Relaxed structures: R3m RbIO3(11-20) on P-3m1 CaMg2N2(0001)

4 cells of RbIO3(11-20) on 10 of CaMg2N2(0001), with [1-102] along [1-100]; the film is strained by −1.4% and −3.5% in the plane and +2.0% along its normal. The learned potential PET-MAD placed the film on the substrate, for up to three pairs of terminations. DFT then relaxed up to 6 Å on each side of the interface, with the rest of the substrate held and the rest of the film rigid, and the same atoms of each slab alone.

The interface (30 Ca, 24 I, 60 Mg, 60 N, 72 O and 24 Rb atoms), relaxed in r2SCAN+rVV10:
270
Lattice="0 6.1023 0 -17.6157 0 0 0 0 50.4" pbc="T T F"
Mg -15.854 1.019 6.683
Mg -12.331 1.019 6.683
Mg -8.808 1.019 6.683
Mg -5.285 1.019 6.683
Mg -1.761 1.019 6.683
Mg -14.092 4.07 6.683
Mg -10.569 4.07 6.683
Mg -7.046 4.07 6.683
Mg -3.523 4.07 6.683
Mg 0 4.07 6.683
N -14.092 2.035 7.274
N -10.569 2.035 7.274
N -7.046 2.035 7.274
N -3.522 2.035 7.274
N 0.001 2.035 7.274
N -15.853 5.086 7.274
N -12.33 5.086 7.274
N -8.807 5.086 7.274
N -5.284 5.086 7.274
N -1.761 5.086 7.274
Ca -17.609 0.004 8.876
Ca -14.086 0.004 8.876
Ca -10.563 0.004 8.876
Ca -7.04 0.004 8.876
Ca -3.517 0.004 8.876
Ca -15.847 3.055 8.876
Ca -12.324 3.055 8.876
Ca -8.801 3.055 8.876
Ca -5.278 3.055 8.876
Ca -1.755 3.055 8.876
N -15.853 1.017 10.502
N -12.33 1.017 10.502
N -8.807 1.017 10.502
N -5.284 1.017 10.502
N -1.761 1.017 10.502
N -14.092 4.068 10.502
N -10.568 4.068 10.502
N -7.045 4.068 10.502
N -3.522 4.068 10.502
N 0.001 4.068 10.502
Mg -14.092 2.034 11.047
Mg -10.569 2.034 11.047
Mg -7.046 2.034 11.047
Mg -3.522 2.034 11.047
Mg 0.001 2.034 11.047
Mg -15.853 5.085 11.047
Mg -12.33 5.085 11.047
Mg -8.807 5.085 11.047
Mg -5.284 5.085 11.047
Mg -1.761 5.085 11.047
Mg -15.854 1.017 12.736
Mg -12.331 1.017 12.736
Mg -8.808 1.017 12.736
Mg -5.285 1.017 12.736
Mg -1.762 1.017 12.736
Mg -14.093 4.068 12.736
Mg -10.569 4.068 12.736
Mg -7.046 4.068 12.736
Mg -3.523 4.068 12.736
Mg 0 4.068 12.736
N -14.093 2.034 13.294
N -10.569 2.034 13.294
N -7.046 2.034 13.294
N -3.523 2.034 13.294
N 0 2.034 13.294
N -15.854 5.085 13.294
N -12.331 5.085 13.294
N -8.808 5.085 13.294
N -5.285 5.085 13.294
N -1.762 5.085 13.294
Ca -14.093 0 14.911
Ca -10.569 0 14.911
Ca -7.046 0 14.911
Ca -3.523 0 14.911
Ca 0 0 14.911
Ca -15.854 3.051 14.911
Ca -12.331 3.051 14.911
Ca -8.808 3.051 14.911
Ca -5.285 3.051 14.911
Ca -1.762 3.051 14.911
N -15.854 1.017 16.528
N -12.331 1.017 16.528
N -8.808 1.017 16.528
N -5.285 1.017 16.528
N -1.762 1.017 16.528
N -14.093 4.068 16.528
N -10.569 4.068 16.528
N -7.046 4.068 16.528
N -3.523 4.068 16.528
N 0 4.068 16.528
Mg -14.093 2.034 17.086
Mg -10.569 2.034 17.086
Mg -7.046 2.034 17.086
Mg -3.523 2.034 17.086
Mg 0 2.034 17.086
Mg -15.854 5.085 17.086
Mg -12.331 5.085 17.086
Mg -8.808 5.085 17.086
Mg -5.285 5.085 17.086
Mg -1.762 5.085 17.086
Mg -15.851 0.992 18.783
Mg -12.31 1.024 18.77
Mg -8.821 1.036 18.776
Mg -5.306 1.005 18.801
Mg -1.768 0.978 18.79
Mg -14.082 4.064 18.755
Mg -10.559 4.095 18.775
Mg -7.065 4.084 18.802
Mg -3.538 4.058 18.829
Mg 0.001 4.054 18.796
N -14.116 2.032 19.302
N -7.039 2.041 19.317
N -10.575 2.057 19.302
N -15.88 5.059 19.342
N -12.348 5.091 19.289
N -8.811 5.115 19.303
N -3.491 2.02 19.408
N -0.027 2.018 19.4
N -1.756 5.043 19.431
N -5.258 5.082 19.36
Ca -15.725 2.989 20.907
Ca -12.269 3.081 20.921
Ca -14.003 6.084 20.89
Ca -17.607 0.032 20.96
Ca -10.558 0.018 21.022
Ca -7.161 0.011 20.992
Ca -3.582 0.097 20.983
Ca -1.74 2.919 20.951
Ca -5.488 2.988 20.983
Ca -8.871 3.07 21.005
N -15.798 0.978 22.393
N -12.353 1.007 22.418
N -14.07 4.037 22.429
N -10.609 4.084 22.43
N -7.116 4.077 22.361
N -5.303 1.045 22.473
N -1.734 0.975 22.545
N -8.883 1.025 22.615
Mg -14.03 2.031 23.042
Mg -15.643 5.14 23.082
Mg -10.69 2.106 23.212
N -17.481 4.049 23.225
Mg -12.326 5.097 23.176
Mg -5.566 5.194 23.194
Mg -17.49 1.851 23.278
Mg -7.156 2.102 23.292
Mg -8.872 5.034 23.259
Mg -3.557 1.822 23.393
N -3.604 4.11 23.5
Mg -1.681 5.181 23.549
O -5.689 4.778 25.073
O -16.94 2.103 25.153
O -11.722 2.498 25.154
O -8.883 4.569 25.314
O -12.455 5.24 25.257
O -3.574 2.104 25.373
O -7.312 2.356 25.35
I -17.127 3.957 25.433
I -3.991 3.942 25.501
O -1.187 4.808 25.506
Rb -9.744 0.867 26.317
I -11.76 3.919 26.295
I -7.497 3.871 26.347
Rb -14.51 0.95 26.499
Rb -1.341 1.155 26.749
Rb -5.587 0.784 26.783
O -5.062 3.443 27.095
O -13.169 3.42 27.307
O -17.271 3.548 27.268
O -8.567 3.081 27.645
O -12.086 0.143 28.284
O -16.609 0.232 28.321
O -7.916 0.101 28.366
O -3.402 0.136 28.382
Rb -1.197 4.562 29.526
I -16.751 1.446 29.646
I -12.315 1.374 29.6
I -7.994 1.402 29.629
O -14.134 1.494 29.577
Rb -14.571 4.519 29.624
I -3.567 1.409 29.651
O -5.377 1.551 29.739
O -0.951 1.621 29.708
Rb -5.665 4.512 29.729
O -9.8 1.58 29.798
Rb -10.004 4.541 29.832
O -16.543 0.31 31.057
O -12.139 0.31 31.057
O -7.735 0.31 31.057
O -3.332 0.31 31.057
O -16.543 3.358 31.525
O -12.139 3.358 31.525
O -7.735 3.358 31.525
O -3.331 3.358 31.525
Rb -14.47 1.526 32.9
Rb -10.066 1.526 32.9
Rb -5.662 1.526 32.9
Rb -1.258 1.526 32.9
I -16.746 4.523 32.9
I -12.342 4.523 32.9
I -7.938 4.523 32.9
I -3.534 4.523 32.9
O -14.197 4.633 32.898
O -9.793 4.633 32.898
O -5.389 4.633 32.898
O -0.985 4.633 32.898
O -16.543 3.361 34.277
O -12.139 3.361 34.277
O -7.735 3.361 34.277
O -3.332 3.361 34.277
O -16.543 0.307 34.745
O -12.139 0.307 34.745
O -7.735 0.307 34.745
O -3.331 0.307 34.745
I -16.746 1.472 36.12
I -12.342 1.472 36.12
I -7.938 1.472 36.12
I -3.534 1.472 36.12
O -14.197 1.582 36.119
O -9.793 1.582 36.119
O -5.389 1.582 36.119
O -0.985 1.582 36.119
Rb -14.47 4.577 36.12
Rb -10.066 4.577 36.12
Rb -5.662 4.577 36.12
Rb -1.258 4.577 36.12
O -16.543 0.31 37.498
O -12.139 0.31 37.498
O -7.735 0.31 37.498
O -3.332 0.31 37.498
O -16.543 3.358 37.966
O -12.139 3.358 37.966
O -7.735 3.358 37.966
O -3.331 3.358 37.966
Rb -14.437 1.601 39.329
Rb -10.033 1.601 39.329
Rb -5.629 1.601 39.329
Rb -1.225 1.601 39.329
I -16.701 4.558 39.344
I -12.297 4.558 39.344
I -7.894 4.558 39.344
I -3.49 4.558 39.344
O -14.125 4.753 39.334
O -9.721 4.753 39.334
O -5.317 4.753 39.334
O -0.913 4.753 39.334
O -16.57 3.42 40.772
O -12.166 3.42 40.772
O -7.762 3.42 40.772
O -3.358 3.42 40.772
O -16.514 0.457 41.028
O -12.11 0.457 41.028
O -7.706 0.457 41.028
O -3.302 0.457 41.028
Rb -14.479 4.56 42.44
Rb -10.075 4.56 42.44
Rb -5.671 4.56 42.44
Rb -1.267 4.56 42.44
I -16.739 1.32 42.626
I -12.335 1.32 42.626
I -7.931 1.32 42.626
I -3.527 1.32 42.626
O -14.145 1.638 42.552
O -9.741 1.638 42.552
O -5.337 1.638 42.552
O -0.933 1.638 42.552
O -16.67 5.987 43.725
O -12.266 5.987 43.725
O -7.862 5.987 43.725
O -3.458 5.987 43.725

The strained slab of R3m RbIO3(11-20) alone (24 I, 72 O and 24 Rb atoms), relaxed in r2SCAN+rVV10:
120
Lattice="0 6.1023 0 -17.6157 0 0 0 0 32" pbc="T T F"
O -16.725 2.729 6.801
O -12.322 2.729 6.801
O -7.917 2.729 6.8
O -3.514 2.729 6.801
I -16.807 4.15 7.893
I -12.403 4.149 7.893
I -8 4.15 7.892
I -3.595 4.149 7.893
O -14.201 4.45 7.965
O -9.797 4.452 7.961
O -5.393 4.45 7.965
O -0.989 4.452 7.961
Rb -14.536 1.278 8.067
Rb -10.131 1.278 8.067
Rb -5.728 1.278 8.067
Rb -1.324 1.278 8.066
O -16.591 3.28 9.47
O -12.184 3.28 9.47
O -7.783 3.28 9.469
O -3.376 3.28 9.469
O -16.627 0.132 9.757
O -12.222 0.132 9.757
O -7.819 0.132 9.757
O -3.414 0.131 9.757
I -16.761 1.267 11.172
I -12.357 1.267 11.172
I -7.953 1.267 11.172
I -3.549 1.267 11.172
O -14.169 1.455 11.175
O -9.765 1.455 11.176
O -5.361 1.455 11.175
O -0.958 1.455 11.176
Rb -14.5 4.411 11.186
Rb -10.095 4.411 11.187
Rb -5.692 4.411 11.186
Rb -1.288 4.411 11.187
O -16.605 0.084 12.547
O -12.201 0.084 12.547
O -7.797 0.084 12.547
O -3.393 0.084 12.547
O -16.605 3.132 13.015
O -12.201 3.132 13.015
O -7.797 3.132 13.015
O -3.393 3.132 13.015
Rb -14.532 1.299 14.39
Rb -10.128 1.299 14.39
Rb -5.724 1.299 14.39
Rb -1.32 1.299 14.39
I -16.808 4.296 14.39
I -12.404 4.296 14.39
I -8 4.296 14.39
I -3.596 4.296 14.39
O -14.259 4.407 14.388
O -9.855 4.407 14.388
O -5.451 4.407 14.388
O -1.047 4.407 14.388
O -16.605 3.135 15.767
O -12.201 3.135 15.767
O -7.797 3.135 15.767
O -3.393 3.135 15.767
O -16.605 0.081 16.235
O -12.201 0.081 16.235
O -7.797 0.081 16.235
O -3.393 0.081 16.235
I -16.808 1.245 17.61
I -12.404 1.245 17.61
I -8 1.245 17.61
I -3.596 1.245 17.61
O -14.259 1.356 17.608
O -9.855 1.356 17.608
O -5.451 1.356 17.608
O -1.047 1.356 17.608
Rb -14.532 4.351 17.61
Rb -10.128 4.351 17.61
Rb -5.724 4.351 17.61
Rb -1.32 4.351 17.61
O -16.605 0.084 18.988
O -12.201 0.084 18.988
O -7.797 0.084 18.988
O -3.393 0.084 18.988
O -16.605 3.132 19.456
O -12.201 3.132 19.456
O -7.797 3.132 19.456
O -3.393 3.132 19.456
Rb -14.499 1.375 20.819
Rb -10.095 1.375 20.819
Rb -5.691 1.375 20.819
Rb -1.287 1.375 20.819
I -16.764 4.332 20.834
I -12.36 4.332 20.834
I -7.956 4.332 20.834
I -3.552 4.332 20.834
O -14.187 4.527 20.824
O -9.783 4.527 20.824
O -5.379 4.527 20.824
O -0.975 4.527 20.824
O -16.632 3.193 22.262
O -12.228 3.193 22.262
O -7.824 3.193 22.262
O -3.421 3.193 22.262
O -16.576 0.231 22.518
O -12.172 0.231 22.518
O -7.768 0.231 22.518
O -3.364 0.231 22.518
Rb -14.541 4.334 23.93
Rb -10.137 4.334 23.93
Rb -5.733 4.334 23.93
Rb -1.329 4.334 23.93
O -14.207 1.411 24.041
O -9.803 1.411 24.041
O -5.399 1.411 24.041
O -0.995 1.411 24.041
I -16.801 1.094 24.116
I -12.397 1.094 24.116
I -7.993 1.094 24.116
I -3.589 1.094 24.116
O -16.732 5.761 25.215
O -12.328 5.761 25.215
O -7.924 5.761 25.215
O -3.52 5.761 25.215
